Relaxed structures: Pm-3m CoAl(110) on Fm-3m Cu(110)

3 cells of CoAl(110) on 4 of Cu(110), with [1-11] along [1-10]; the film is strained by +3.5% and +3.5% in the plane and −1.2% along its normal. The learned potential PET-MAD placed the film on the substrate, for up to three pairs of terminations. DFT then relaxed up to 6 Å on each side of the interface, with the rest of the substrate held and the rest of the film rigid, and the same atoms of each slab alone.

The interface (18 Al, 18 Co and 40 Cu atoms), relaxed in r2SCAN+rVV10:
76
Lattice="5.0479 0 0 0 7.1388 0 0 0 36" pbc="T T F"
Cu 1.266 1.783 6.576
Cu 3.789 1.783 6.576
Cu 1.266 5.352 6.576
Cu 3.789 5.352 6.576
Cu 0.004 3.568 7.711
Cu 2.528 3.568 7.711
Cu 0.004 7.137 7.711
Cu 2.528 7.137 7.711
Cu 1.267 1.785 9.008
Cu 3.791 1.785 9.008
Cu 1.267 5.354 9.008
Cu 3.791 5.354 9.008
Cu 0.001 0 10.243
Cu 2.525 0 10.243
Cu 0.001 3.569 10.243
Cu 2.525 3.569 10.243
Cu 1.262 1.785 11.482
Cu 3.786 1.785 11.482
Cu 1.262 5.354 11.482
Cu 3.786 5.354 11.482
Cu 0.004 0.004 12.743
Cu 2.521 0.01 12.746
Cu 2.529 3.559 12.746
Cu 5.045 3.565 12.743
Cu 1.26 1.788 14.029
Cu 3.793 1.78 14.03
Cu 1.269 5.347 13.993
Cu 3.783 5.362 13.993
Cu 2.506 0.042 15.269
Cu 5.037 0.037 15.259
Cu 0.018 3.531 15.259
Cu 2.549 3.526 15.268
Cu 3.794 5.343 16.425
Cu 1.268 5.363 16.426
Cu 1.269 1.797 16.65
Cu 3.791 1.773 16.651
Cu 2.342 3.719 17.735
Cu 4.89 3.663 17.721
Cu 0.176 7.045 17.72
Cu 2.724 6.988 17.734
Al 0.014 5.352 19.61
Co 2.538 5.352 19.649
Al 1.634 0.638 19.697
Co 4.16 0.578 19.718
Al 3.438 2.925 19.696
Co 0.912 2.985 19.717
Al 0.013 1.782 21.618
Al 1.71 4.173 21.607
Co 4.231 4.17 21.637
Co 0.842 6.532 21.637
Al 3.364 6.528 21.608
Co 2.537 1.782 21.652
Al 1.692 0.589 23.583
Co 4.217 0.588 23.58
Co 0.858 2.974 23.58
Al 3.382 2.974 23.582
Al 0.013 5.351 23.585
Co 2.537 5.351 23.58
Al 0.013 1.781 25.543
Co 2.538 1.782 25.538
Al 1.696 4.161 25.543
Co 4.22 4.161 25.538
Co 0.855 6.541 25.538
Al 3.378 6.54 25.543
Al 1.694 0.592 27.512
Co 4.219 0.591 27.468
Co 0.854 2.971 27.468
Al 3.377 2.971 27.512
Al 0.012 5.351 27.512
Co 2.536 5.35 27.468
Co 2.538 1.78 29.376
Co 4.221 4.16 29.376
Co 0.855 6.54 29.376
Al 0.012 1.783 29.503
Al 1.695 4.162 29.503
Al 3.377 6.542 29.503

The strained slab of Pm-3m CoAl(110) alone (18 Al and 18 Co atoms), relaxed in r2SCAN+rVV10:
36
Lattice="5.0479 0 0 0 7.1388 0 0 0 23.04" pbc="T T F"
Al 1.698 0.591 6.553
Al 3.381 2.97 6.553
Al 0.016 5.35 6.553
Co 4.223 0.59 6.702
Co 0.858 2.97 6.702
Co 2.54 5.349 6.702
Al 0.016 1.78 8.57
Co 2.54 1.78 8.6
Al 1.698 4.16 8.57
Co 4.223 4.159 8.6
Co 0.857 6.539 8.6
Al 3.381 6.539 8.57
Al 1.698 0.59 10.537
Co 4.222 0.59 10.543
Co 0.857 2.97 10.543
Al 3.381 2.97 10.537
Al 0.016 5.349 10.537
Co 2.54 5.349 10.543
Al 0.015 1.779 12.503
Co 2.54 1.78 12.498
Al 1.698 4.159 12.503
Co 4.223 4.159 12.498
Co 0.858 6.539 12.498
Al 3.381 6.538 12.503
Co 4.221 0.589 14.429
Co 0.856 2.969 14.429
Co 2.539 5.348 14.429
Al 1.697 0.59 14.473
Al 3.38 2.969 14.473
Al 0.014 5.349 14.473
Co 2.541 1.778 16.337
Co 4.223 4.158 16.337
Co 0.858 6.538 16.337
Al 0.015 1.781 16.463
Al 1.697 4.16 16.463
Al 3.38 6.54 16.463
